Relaxed structures from a DFT study of W(NtBu)2(NMe2)2 adsorbed on bare Cu(111)

They can include metastable forms and reference structures, such as a clean host or a free molecule. Learned potentials proposed many of the starting structures, and made any amorphous part.

A slab (C12Cu108H30N4W), relaxed in r2SCAN+rVV10 with the first 54 atoms held:
155
Lattice="13.0813 0 0 -6.5407 11.3288 0 0 0 30" pbc="T T F"
Cu 2.907 0 5
Cu 7.267 0 5
Cu 11.628 0 5
Cu 0.727 1.259 5
Cu 5.087 1.259 5
Cu 9.448 1.259 5
Cu -1.454 2.518 5
Cu 2.907 2.518 5
Cu 7.267 2.518 5
Cu 0.727 3.776 5
Cu 5.087 3.776 5
Cu 9.448 3.776 5
Cu -1.454 5.035 5
Cu 2.907 5.035 5
Cu 7.267 5.035 5
Cu -3.634 6.294 5
Cu 0.727 6.294 5
Cu 5.087 6.294 5
Cu -1.454 7.553 5
Cu 2.907 7.553 5
Cu 7.267 7.553 5
Cu -3.634 8.811 5
Cu 0.727 8.811 5
Cu 5.087 8.811 5
Cu -5.814 10.07 5
Cu -1.454 10.07 5
Cu 2.907 10.07 5
Cu 1.454 0 7.056
Cu 5.814 0 7.056
Cu 10.174 0 7.056
Cu -0.727 1.259 7.056
Cu 3.634 1.259 7.056
Cu 7.994 1.259 7.056
Cu 1.454 2.518 7.056
Cu 5.814 2.518 7.056
Cu 10.174 2.518 7.056
Cu -0.727 3.776 7.056
Cu 3.634 3.776 7.056
Cu 7.994 3.776 7.056
Cu -2.907 5.035 7.056
Cu 1.454 5.035 7.056
Cu 5.814 5.035 7.056
Cu -0.727 6.294 7.056
Cu 3.634 6.294 7.056
Cu 7.994 6.294 7.056
Cu -2.907 7.553 7.056
Cu 1.454 7.553 7.056
Cu 5.814 7.553 7.056
Cu -5.087 8.811 7.056
Cu -0.727 8.811 7.056
Cu 3.634 8.811 7.056
Cu -2.907 10.07 7.056
Cu 1.454 10.07 7.056
Cu 5.814 10.07 7.056
Cu 2.173 1.249 9.09
Cu 6.534 1.237 9.079
Cu 10.908 1.277 9.132
Cu -0.041 2.506 9.13
Cu 4.356 2.503 9.09
Cu 8.734 2.528 9.124
Cu 2.172 3.764 9.083
Cu 6.535 3.764 9.08
Cu -0.033 5.019 9.12
Cu 4.36 5.024 9.088
Cu 8.73 4.999 9.125
Cu -2.172 6.255 9.126
Cu 2.183 6.278 9.078
Cu 6.535 6.29 9.08
Cu -0.007 7.541 9.078
Cu 4.354 7.541 9.089
Cu 8.719 7.532 9.09
Cu -2.195 8.803 9.081
Cu 2.174 8.797 9.09
Cu 6.532 8.799 9.088
Cu -4.368 10.059 9.091
Cu -0.011 10.053 9.088
Cu 4.349 10.058 9.088
Cu -2.187 11.316 9.087
Cu 2.174 11.318 9.083
Cu 6.532 11.318 9.09
Cu 10.893 3.768 9.35
Cu 0.735 1.222 11.107
Cu 5.071 1.237 11.129
Cu 9.436 1.209 11.091
Cu 2.908 2.495 11.126
Cu 7.219 2.486 11.072
Cu 0.749 3.741 11.086
Cu 5.062 3.756 11.127
Cu 2.911 5.018 11.115
Cu 7.208 5.037 11.074
Cu 0.754 6.307 11.068
Cu 5.066 6.283 11.132
Cu 9.436 6.294 11.117
Cu 2.905 7.541 11.132
Cu 7.255 7.538 11.126
Cu -1.455 7.587 11.077
Cu -3.645 8.797 11.13
Cu 0.727 8.807 11.127
Cu 5.079 8.784 11.127
Cu 2.896 10.042 11.128
Cu 7.264 10.034 11.117
Cu -1.462 10.066 11.132
Cu -3.632 11.302 11.121
Cu 0.712 11.302 11.117
Cu 5.08 11.282 11.108
Cu 11.64 2.455 11.448
Cu 9.382 3.761 11.403
Cu -1.418 5.07 11.409
H 0.641 0.62 13.161
N 8.832 3.598 13.428
H 6.954 4.576 13.446
N -0.917 5.425 13.438
H 4.796 11.076 13.427
H 8.909 1.483 13.538
H 0.813 4.201 13.511
H -0.699 7.53 13.479
H 7.278 2.176 13.616
H 1.128 5.945 13.606
H 8.344 5.65 13.665
H -2.358 6.958 13.715
N 11.683 2.384 13.789
C 8.322 2.314 13.933
W -2.274 3.948 13.891
C 7.947 4.662 13.913
C 0.445 5.144 13.92
C -1.312 6.744 13.945
C 0.619 1.044 14.175
H 1.224 1.952 14.183
C 11.418 0.053 14.477
C 12.265 1.318 14.614
H 1.082 0.305 14.833
H 10.408 0.215 14.86
H 8.358 2.291 15.031
H 7.829 4.586 15.001
H 0.457 5.087 15.018
H -1.166 6.783 15.032
H 5.335 10.558 15.028
N -2.533 4.399 15.573
C -0.789 1.75 16.081
H -0.168 2.638 16.205
H 8.683 6.207 16.298
H 11.288 1.978 16.434
H -2.813 6.979 16.421
H -0.375 0.943 16.688
C -2.803 4.856 16.914
C -3.472 6.238 16.873
H 8.382 3.806 17.088
H -0.797 5.637 17.195
H 9.775 2.868 17.649
C 9.337 3.866 17.613
C -1.488 4.957 17.697
H -1.013 3.982 17.788
H -3.708 6.564 17.888
H 9.146 4.195 18.636
H -1.683 5.344 18.7

A slab (C12Cu108H30N4W), relaxed in r2SCAN+rVV10 with the first 54 atoms held:
155
Lattice="13.0813 0 0 -6.5407 11.3288 0 0 0 30" pbc="T T F"
Cu 2.907 0 5
Cu 7.267 0 5
Cu 11.628 0 5
Cu 0.727 1.259 5
Cu 5.087 1.259 5
Cu 9.448 1.259 5
Cu -1.454 2.518 5
Cu 2.907 2.518 5
Cu 7.267 2.518 5
Cu 0.727 3.776 5
Cu 5.087 3.776 5
Cu 9.448 3.776 5
Cu -1.454 5.035 5
Cu 2.907 5.035 5
Cu 7.267 5.035 5
Cu -3.634 6.294 5
Cu 0.727 6.294 5
Cu 5.087 6.294 5
Cu -1.454 7.553 5
Cu 2.907 7.553 5
Cu 7.267 7.553 5
Cu -3.634 8.811 5
Cu 0.727 8.811 5
Cu 5.087 8.811 5
Cu -5.814 10.07 5
Cu -1.454 10.07 5
Cu 2.907 10.07 5
Cu 1.454 0 7.056
Cu 5.814 0 7.056
Cu 10.174 0 7.056
Cu -0.727 1.259 7.056
Cu 3.634 1.259 7.056
Cu 7.994 1.259 7.056
Cu 1.454 2.518 7.056
Cu 5.814 2.518 7.056
Cu 10.174 2.518 7.056
Cu -0.727 3.776 7.056
Cu 3.634 3.776 7.056
Cu 7.994 3.776 7.056
Cu -2.907 5.035 7.056
Cu 1.454 5.035 7.056
Cu 5.814 5.035 7.056
Cu -0.727 6.294 7.056
Cu 3.634 6.294 7.056
Cu 7.994 6.294 7.056
Cu -2.907 7.553 7.056
Cu 1.454 7.553 7.056
Cu 5.814 7.553 7.056
Cu -5.087 8.811 7.056
Cu -0.727 8.811 7.056
Cu 3.634 8.811 7.056
Cu -2.907 10.07 7.056
Cu 1.454 10.07 7.056
Cu 5.814 10.07 7.056
Cu 2.174 1.248 9.092
Cu 6.529 1.246 9.096
Cu 10.887 1.238 9.092
Cu -0.011 2.506 9.086
Cu 4.357 2.505 9.097
Cu 8.709 2.504 9.088
Cu 2.177 3.765 9.09
Cu 6.536 3.764 9.092
Cu 10.895 3.764 9.088
Cu -0.001 5.043 9.132
Cu 4.352 5.024 9.093
Cu 8.731 5.047 9.143
Cu -2.205 6.278 9.135
Cu 2.139 6.28 9.144
Cu 6.533 6.278 9.089
Cu -0.004 7.521 9.128
Cu 4.354 7.537 9.09
Cu 8.729 7.523 9.134
Cu -2.176 8.789 9.097
Cu 2.171 8.796 9.09
Cu 6.535 8.799 9.087
Cu -4.367 10.059 9.086
Cu -0.012 10.061 9.086
Cu 4.353 10.052 9.092
Cu -2.189 11.317 9.098
Cu 2.168 11.314 9.092
Cu 6.529 11.318 9.09
Cu 0.722 1.227 11.123
Cu 5.079 1.24 11.142
Cu 9.433 1.23 11.133
Cu 2.906 2.495 11.133
Cu 7.252 2.497 11.132
Cu 11.618 2.474 11.108
Cu 0.734 3.727 11.101
Cu 9.43 3.723 11.112
Cu 5.078 3.756 11.14
Cu -1.466 4.971 11.128
Cu 2.908 5.008 11.122
Cu 7.244 5.015 11.117
Cu 5.074 6.275 11.136
Cu 2.913 7.544 11.11
Cu 7.237 7.537 11.103
Cu -3.636 8.841 11.095
Cu 0.72 8.837 11.094
Cu 5.077 8.793 11.14
Cu -1.459 10.057 11.136
Cu 2.904 10.06 11.125
Cu 7.25 10.055 11.118
Cu -3.642 11.326 11.137
Cu 0.715 11.324 11.138
Cu 5.076 11.301 11.133
Cu -1.462 7.536 11.165
Cu -3.609 6.285 11.357
Cu 0.682 6.281 11.364
H -0.575 1.937 13.402
N -3.559 6.493 13.4
N 0.591 6.459 13.415
H -3.319 8.605 13.429
H 2.072 7.975 13.539
H 8.075 8.042 13.499
H 0.4 8.575 13.466
H 1.256 4.469 13.675
H 8.803 4.522 13.67
H 9.972 2.297 13.76
H 2.522 5.7 13.82
H 7.572 5.79 13.811
W -1.489 6.118 13.807
C -3.981 7.831 13.834
C 1.041 7.782 13.867
C 8.613 5.527 14.043
N -1.499 4.377 14.083
C 1.475 5.466 14.052
C -0.408 2.227 14.444
H 0.584 2.671 14.521
C 10.22 2.492 14.807
C -1.501 3.19 14.918
H -3.952 7.904 14.928
H 1.007 7.842 14.962
H -0.429 1.32 15.052
H 1.352 5.475 15.145
H 8.738 5.536 15.135
H 9.429 3.097 15.25
H 10.258 1.535 15.331
N -1.49 6.969 15.345
H -0.533 9.401 15.946
H -2.298 9.454 15.9
C -1.234 3.585 16.371
H -0.249 4.044 16.465
C -1.439 9.105 16.475
C -1.491 7.581 16.649
H -1.985 4.297 16.714
H 0.657 7.369 16.948
H -3.656 7.551 16.904
H -1.27 2.7 17.009
C -2.763 7.191 17.414
H -2.837 6.109 17.517
C -0.273 7.106 17.453
H -1.449 9.598 17.45
H -0.301 6.026 17.589
H -2.741 7.632 18.413
H -0.273 7.581 18.436

A slab (C12Cu108H30N4W), relaxed in r2SCAN+rVV10 with the first 54 atoms held:
155
Lattice="13.0813 0 0 -6.5407 11.3288 0 0 0 30" pbc="T T F"
Cu 2.907 0 5
Cu 7.267 0 5
Cu 11.628 0 5
Cu 0.727 1.259 5
Cu 5.087 1.259 5
Cu 9.448 1.259 5
Cu -1.454 2.518 5
Cu 2.907 2.518 5
Cu 7.267 2.518 5
Cu 0.727 3.776 5
Cu 5.087 3.776 5
Cu 9.448 3.776 5
Cu -1.454 5.035 5
Cu 2.907 5.035 5
Cu 7.267 5.035 5
Cu -3.634 6.294 5
Cu 0.727 6.294 5
Cu 5.087 6.294 5
Cu -1.454 7.553 5
Cu 2.907 7.553 5
Cu 7.267 7.553 5
Cu -3.634 8.811 5
Cu 0.727 8.811 5
Cu 5.087 8.811 5
Cu -5.814 10.07 5
Cu -1.454 10.07 5
Cu 2.907 10.07 5
Cu 1.454 0 7.056
Cu 5.814 0 7.056
Cu 10.174 0 7.056
Cu -0.727 1.259 7.056
Cu 3.634 1.259 7.056
Cu 7.994 1.259 7.056
Cu 1.454 2.518 7.056
Cu 5.814 2.518 7.056
Cu 10.174 2.518 7.056
Cu -0.727 3.776 7.056
Cu 3.634 3.776 7.056
Cu 7.994 3.776 7.056
Cu -2.907 5.035 7.056
Cu 1.454 5.035 7.056
Cu 5.814 5.035 7.056
Cu -0.727 6.294 7.056
Cu 3.634 6.294 7.056
Cu 7.994 6.294 7.056
Cu -2.907 7.553 7.056
Cu 1.454 7.553 7.056
Cu 5.814 7.553 7.056
Cu -5.087 8.811 7.056
Cu -0.727 8.811 7.056
Cu 3.634 8.811 7.056
Cu -2.907 10.07 7.056
Cu 1.454 10.07 7.056
Cu 5.814 10.07 7.056
Cu 6.541 1.24 9.116
Cu 10.893 1.245 9.093
Cu 2.19 1.263 9.139
Cu -0.007 2.506 9.091
Cu 4.343 2.507 9.112
Cu 8.708 2.506 9.108
Cu 2.193 3.736 9.147
Cu 6.532 3.762 9.091
Cu 10.899 3.762 9.096
Cu 0 5.02 9.094
Cu 4.355 5.018 9.104
Cu 8.719 5.021 9.091
Cu -2.185 6.272 9.092
Cu 2.17 6.28 9.092
Cu 6.53 6.285 9.088
Cu -0.01 7.541 9.09
Cu 4.347 7.546 9.093
Cu 8.712 7.536 9.091
Cu -2.189 8.79 9.089
Cu 2.172 8.801 9.09
Cu 6.524 8.799 9.091
Cu -4.375 10.052 9.09
Cu -0.003 10.081 9.137
Cu 4.346 10.065 9.094
Cu -2.192 11.31 9.07
Cu 2.138 11.321 9.146
Cu 6.535 11.316 9.091
Cu 0.698 1.239 11.109
Cu 5.054 1.207 11.083
Cu 9.452 1.258 11.124
Cu 7.252 2.54 11.15
Cu 11.621 2.503 11.141
Cu 0.716 3.756 11.127
Cu 5.11 3.774 11.137
Cu 9.447 3.767 11.132
Cu -1.457 5.014 11.143
Cu 2.901 5.041 11.123
Cu 7.277 5.048 11.107
Cu 0.715 6.271 11.135
Cu 5.072 6.292 11.118
Cu 9.447 6.277 11.133
Cu -1.465 7.522 11.126
Cu 2.895 7.542 11.141
Cu 7.253 7.549 11.123
Cu -3.659 8.77 11.142
Cu 0.722 8.776 11.107
Cu 5.07 8.8 11.14
Cu -1.51 10.027 11.107
Cu 7.246 10.049 11.128
Cu 2.893 10.052 11.127
Cu -3.646 11.262 11.111
Cu 5.071 11.31 11.136
Cu 7.212 0.027 11.341
Cu 2.958 2.49 11.347
H 6.827 5.681 13.315
N 6.853 0.153 13.385
N 3.268 2.268 13.395
H 2.481 0.293 13.486
H 0.672 9.395 13.543
H -1.045 9.845 13.467
H 1.265 1.585 13.568
H 8.509 1.442 13.663
H 3.619 4.337 13.684
W 5.287 1.594 13.76
H 8.667 3.99 13.791
C 2.279 1.294 13.882
H 1.93 3.834 13.882
C -0.068 10.144 13.862
H 2.323 11.047 13.881
N 6.175 3.107 13.979
C 8.118 0.504 14.058
C 2.972 3.548 14.069
H 5.311 5.639 14.227
C 6.392 5.513 14.307
C 8.29 3.977 14.818
C 6.766 4.126 14.832
H 2.302 1.24 14.976
H 6.787 6.283 14.974
H -0.128 10.13 14.957
H 7.972 0.606 15.143
H 3.118 3.461 15.155
N 4.886 0.908 15.33
H 8.598 3.045 15.294
H 8.745 4.81 15.357
H -2.167 9.669 15.948
H -3.681 10.579 15.978
C 6.239 3.972 16.259
H 5.159 4.127 16.286
C -2.741 10.41 16.505
C 4.589 0.391 16.643
H 6.457 2.974 16.637
H 2.81 1.616 16.938
H 6.713 4.708 16.912
H -0.042 10.698 16.91
C 5.893 0.124 17.41
C 3.758 1.412 17.434
H 6.484 1.036 17.501
H 4.301 2.349 17.544
H -2.967 10.003 17.493
H 3.543 1.016 18.429
H -0.881 11.093 18.415

The free adsorbate (C12H30N4W), relaxed in r2SCAN+rVV10:
47
C12H30N4W
W -0.153 0.332 -0.661
C 0.426 -3.593 -0.394
C 1.353 -2.401 -0.125
C 2.669 -2.581 -0.89
C 1.635 -2.29 1.376
N 0.712 -1.207 -0.598
H 0.219 -3.678 -1.462
H -0.521 -3.458 0.13
H 0.886 -4.523 -0.054
H 3.326 -1.727 -0.717
H 3.184 -3.488 -0.565
H 2.476 -2.656 -1.962
H 0.703 -2.143 1.923
H 2.287 -1.437 1.572
H 2.121 -3.195 1.748
C 0.57 1.246 3.01
C -0.772 1.347 2.278
C -1.76 0.325 2.852
C -1.341 2.763 2.429
N -0.582 1.08 0.88
H 0.977 0.24 2.91
H 1.286 1.95 2.582
H 0.448 1.473 4.071
H -2.711 0.381 2.319
H -1.363 -0.685 2.739
H -1.941 0.516 3.912
H -0.646 3.495 2.014
H -1.508 3.001 3.482
H -2.29 2.849 1.898
C 0.938 3.036 -1.453
N 1.001 1.597 -1.623
C 2.018 1.213 -2.583
H 0.675 3.535 -2.396
H 0.194 3.302 -0.705
H 1.912 3.433 -1.131
H 2.078 0.13 -2.664
H 3.003 1.595 -2.279
H 1.799 1.626 -3.578
C -2.02 -1.047 -2.602
N -1.841 -0.005 -1.608
C -3.058 0.756 -1.406
H -1.107 -1.629 -2.714
H -2.282 -0.62 -3.579
H -2.832 -1.727 -2.31
H -2.917 1.504 -0.628
H -3.884 0.095 -1.109
H -3.364 1.268 -2.329

A slab (C12Cu108H30N4W), relaxed in rev-vdW-DF2 with the first 54 atoms held:
155
Lattice="13.2553 0 0 -6.6277 11.4794 0 0 0 30.399" pbc="T T F"
Cu 2.946 0 5.066
Cu 7.364 0 5.066
Cu 11.783 0 5.066
Cu 0.737 1.276 5.066
Cu 5.155 1.276 5.066
Cu 9.574 1.276 5.066
Cu -1.473 2.551 5.066
Cu 2.946 2.551 5.066
Cu 7.364 2.551 5.066
Cu 0.737 3.826 5.066
Cu 5.155 3.826 5.066
Cu 9.574 3.826 5.066
Cu -1.473 5.102 5.066
Cu 2.946 5.102 5.066
Cu 7.364 5.102 5.066
Cu -3.682 6.378 5.066
Cu 0.737 6.378 5.066
Cu 5.155 6.378 5.066
Cu -1.473 7.654 5.066
Cu 2.946 7.654 5.066
Cu 7.364 7.654 5.066
Cu -3.682 8.928 5.066
Cu 0.737 8.928 5.066
Cu 5.155 8.928 5.066
Cu -5.891 10.204 5.066
Cu -1.473 10.204 5.066
Cu 2.946 10.204 5.066
Cu 1.473 0 7.15
Cu 5.891 0 7.15
Cu 10.309 0 7.15
Cu -0.737 1.276 7.15
Cu 3.682 1.276 7.15
Cu 8.1 1.276 7.15
Cu 1.473 2.551 7.15
Cu 5.891 2.551 7.15
Cu 10.309 2.551 7.15
Cu -0.737 3.826 7.15
Cu 3.682 3.826 7.15
Cu 8.1 3.826 7.15
Cu -2.946 5.102 7.15
Cu 1.473 5.102 7.15
Cu 5.891 5.102 7.15
Cu -0.737 6.378 7.15
Cu 3.682 6.378 7.15
Cu 8.1 6.378 7.15
Cu -2.946 7.654 7.15
Cu 1.473 7.654 7.15
Cu 5.891 7.654 7.15
Cu -5.155 8.928 7.15
Cu -0.737 8.928 7.15
Cu 3.682 8.928 7.15
Cu -2.946 10.204 7.15
Cu 1.473 10.204 7.15
Cu 5.891 10.204 7.15
Cu 6.617 1.247 9.196
Cu 2.2 1.26 9.209
Cu 11.047 1.284 9.232
Cu -0.037 2.537 9.23
Cu 4.41 2.531 9.211
Cu 8.848 2.557 9.245
Cu 2.199 3.809 9.202
Cu 6.619 3.809 9.197
Cu -0.04 5.079 9.244
Cu 4.415 5.086 9.209
Cu 8.842 5.059 9.249
Cu -2.206 6.335 9.248
Cu 2.21 6.357 9.197
Cu 6.62 6.368 9.201
Cu -0.009 7.637 9.196
Cu 4.41 7.636 9.211
Cu 8.833 7.627 9.211
Cu -2.227 8.915 9.201
Cu 2.201 8.909 9.21
Cu 6.619 8.912 9.213
Cu -4.428 10.187 9.213
Cu -0.014 10.181 9.208
Cu 4.407 10.187 9.209
Cu -2.221 11.461 9.211
Cu 2.2 11.461 9.201
Cu 6.618 11.463 9.21
Cu 11.023 3.833 9.438
Cu 9.565 1.211 11.235
Cu 7.313 2.509 11.213
Cu 0.751 3.779 11.236
Cu 7.314 5.087 11.223
Cu 0.755 6.377 11.213
Cu -1.478 7.665 11.221
Cu 0.736 1.235 11.259
Cu 5.134 1.242 11.28
Cu 2.941 2.518 11.279
Cu 5.129 3.797 11.277
Cu 2.944 5.074 11.265
Cu 5.134 6.355 11.283
Cu 9.556 6.352 11.269
Cu 2.941 7.63 11.282
Cu 7.351 7.626 11.281
Cu -3.698 8.9 11.281
Cu 0.731 8.912 11.278
Cu 5.145 8.895 11.279
Cu -1.488 10.186 11.283
Cu 2.933 10.166 11.28
Cu 7.356 10.167 11.278
Cu -3.692 11.445 11.28
Cu 0.718 11.442 11.264
Cu 5.148 11.435 11.26
Cu 11.785 2.501 11.444
Cu 9.52 3.773 11.611
Cu -1.448 5.103 11.61
H 0.879 1.191 13.613
H 7.049 4.397 13.642
H -0.843 7.594 13.636
H 5.299 11.316 13.594
H 9.173 1.409 13.741
N 8.991 3.53 13.682
H 0.785 4.311 13.746
N -0.998 5.472 13.681
H 7.493 2.022 13.76
H 1.038 6.082 13.754
H 8.375 5.56 13.908
H -2.496 6.977 13.895
C 8.52 2.204 14.129
C 8.027 4.543 14.142
C 0.392 5.264 14.128
C -1.436 6.803 14.136
W 10.939 3.973 14.221
N -1.406 2.443 14.276
C 11.831 0.038 14.675
C 0.728 1.347 14.696
H 10.76 0.04 14.929
C -0.767 1.377 15.038
H 1.219 2.291 14.976
H 1.225 0.519 15.226
H 8.505 2.152 15.236
H 7.879 4.457 15.235
H 0.448 5.26 15.235
H -1.296 6.895 15.229
H 5.694 10.693 15.214
N 10.603 4.543 15.861
C -0.94 1.634 16.541
H 8.58 6.168 16.633
H -3.154 7.092 16.617
H 11.249 1.658 16.807
H -0.485 2.593 16.824
H -0.453 0.83 17.114
C 9.538 6.314 17.15
C 10.338 4.997 17.206
H 8.567 3.742 17.44
H -0.985 5.996 17.411
C -1.586 5.243 17.94
H 10.073 2.991 18.031
C 9.517 3.935 17.958
H -1.001 4.317 18.01
H 9.331 6.672 18.169
H 9.291 4.285 18.977
H -1.781 5.609 18.959

A slab (C12Cu108H30N4W), relaxed in vdW-DF2 with the first 54 atoms held:
155
Lattice="13.7917 0 0 -6.8958 11.9439 0 0 0 31.629" pbc="T T F"
Cu 3.065 0 5.271
Cu 7.662 0 5.271
Cu 12.259 0 5.271
Cu 0.766 1.327 5.271
Cu 5.363 1.327 5.271
Cu 9.961 1.327 5.271
Cu -1.533 2.655 5.271
Cu 3.065 2.655 5.271
Cu 7.662 2.655 5.271
Cu 0.767 3.981 5.271
Cu 5.363 3.981 5.271
Cu 9.961 3.981 5.271
Cu -1.533 5.308 5.271
Cu 3.065 5.308 5.271
Cu 7.662 5.308 5.271
Cu -3.831 6.636 5.271
Cu 0.766 6.636 5.271
Cu 5.363 6.636 5.271
Cu -1.533 7.963 5.271
Cu 3.065 7.963 5.271
Cu 7.662 7.963 5.271
Cu -3.831 9.289 5.271
Cu 0.767 9.289 5.271
Cu 5.363 9.289 5.271
Cu -6.13 10.617 5.271
Cu -1.533 10.617 5.271
Cu 3.065 10.617 5.271
Cu 1.533 0 7.439
Cu 6.13 0 7.439
Cu 10.726 0 7.439
Cu -0.766 1.327 7.439
Cu 3.831 1.327 7.439
Cu 8.428 1.327 7.439
Cu 1.533 2.655 7.439
Cu 6.13 2.655 7.439
Cu 10.726 2.655 7.439
Cu -0.766 3.981 7.439
Cu 3.831 3.981 7.439
Cu 8.428 3.981 7.439
Cu -3.065 5.308 7.439
Cu 1.533 5.308 7.439
Cu 6.13 5.308 7.439
Cu -0.767 6.636 7.439
Cu 3.831 6.636 7.439
Cu 8.428 6.636 7.439
Cu -3.065 7.963 7.439
Cu 1.533 7.963 7.439
Cu 6.13 7.963 7.439
Cu -5.363 9.289 7.439
Cu -0.767 9.289 7.439
Cu 3.831 9.289 7.439
Cu -3.065 10.617 7.439
Cu 1.533 10.617 7.439
Cu 6.13 10.617 7.439
Cu 2.284 1.299 9.589
Cu 6.878 1.295 9.583
Cu 11.48 1.299 9.587
Cu -0.019 2.623 9.586
Cu 4.582 2.625 9.588
Cu 9.183 2.632 9.597
Cu 2.285 3.953 9.584
Cu 6.878 3.955 9.583
Cu 11.474 3.954 9.606
Cu -0.022 5.279 9.591
Cu 4.584 5.281 9.586
Cu 9.181 5.276 9.598
Cu -2.315 6.605 9.593
Cu 2.285 6.607 9.584
Cu 6.88 6.611 9.587
Cu -0.018 7.936 9.585
Cu 4.582 7.935 9.589
Cu 9.177 7.935 9.588
Cu -2.318 9.263 9.588
Cu 2.282 9.26 9.589
Cu 6.879 9.262 9.59
Cu -4.614 10.588 9.59
Cu -0.019 10.586 9.587
Cu 4.58 10.587 9.589
Cu -2.316 11.915 9.589
Cu 2.28 11.913 9.584
Cu 6.88 11.914 9.589
Cu 0.744 1.282 11.746
Cu 5.335 1.282 11.749
Cu 9.941 1.275 11.724
Cu 7.626 2.608 11.72
Cu 0.746 3.931 11.724
Cu 5.336 3.939 11.749
Cu 3.044 5.264 11.742
Cu 7.63 5.269 11.737
Cu 0.748 6.6 11.724
Cu 9.932 6.601 11.746
Cu -1.558 7.926 11.743
Cu 3.043 7.921 11.75
Cu 0.74 11.896 11.741
Cu 5.339 11.897 11.747
Cu 3.042 2.611 11.75
Cu 12.237 2.608 11.758
Cu 9.94 3.943 11.794
Cu -1.563 5.268 11.771
Cu 5.338 6.594 11.751
Cu 7.637 7.921 11.753
Cu -3.857 9.248 11.755
Cu 0.741 9.248 11.75
Cu 5.339 9.246 11.752
Cu -1.558 10.575 11.752
Cu 3.039 10.571 11.751
Cu 7.638 10.572 11.751
Cu -3.856 11.9 11.752
H 8.098 2.491 14.325
H 0.552 6.155 14.319
H 7.825 4.881 14.535
H 12.109 0.15 14.608
H 0.572 1.417 14.558
H -1.375 7.594 14.68
H 9.631 1.717 14.778
H 0.481 4.44 14.773
C 8.913 2.485 15.063
N 9.566 3.81 15.113
C 0.199 5.446 15.081
N -1.265 5.549 15.237
C 8.566 4.874 15.347
H 9.038 5.859 15.363
C -1.666 6.944 15.516
C 0.616 1.337 15.648
H -2.748 7.025 15.633
C 12.193 0.09 15.696
N 12.284 2.53 15.829
H 1.155 0.42 15.903
H 5.812 11.103 15.95
H 1.179 2.191 16.031
H 8.472 2.216 16.036
W 11.378 4.069 16.002
H 0.719 5.689 16.021
H 11.186 0.057 16.118
C 12.976 1.312 16.247
H 8.033 4.727 16.299
H -1.19 7.323 16.433
N 11.017 4.524 17.698
C 13.054 1.237 17.793
H 13.57 0.324 18.103
H 12.051 1.234 18.226
H -0.193 2.096 18.19
H 9.119 6.041 18.856
H -3.11 6.863 18.991
H 8.98 3.494 19.138
C 10.813 4.685 19.127
C 10.082 6.033 19.372
H 10.444 2.558 19.483
H -0.981 5.504 19.462
C 9.942 3.513 19.655
H -1.082 3.75 19.69
C -1.605 4.695 19.849
H 9.907 6.19 20.439
H 9.758 3.622 20.727
H -1.737 4.842 20.925
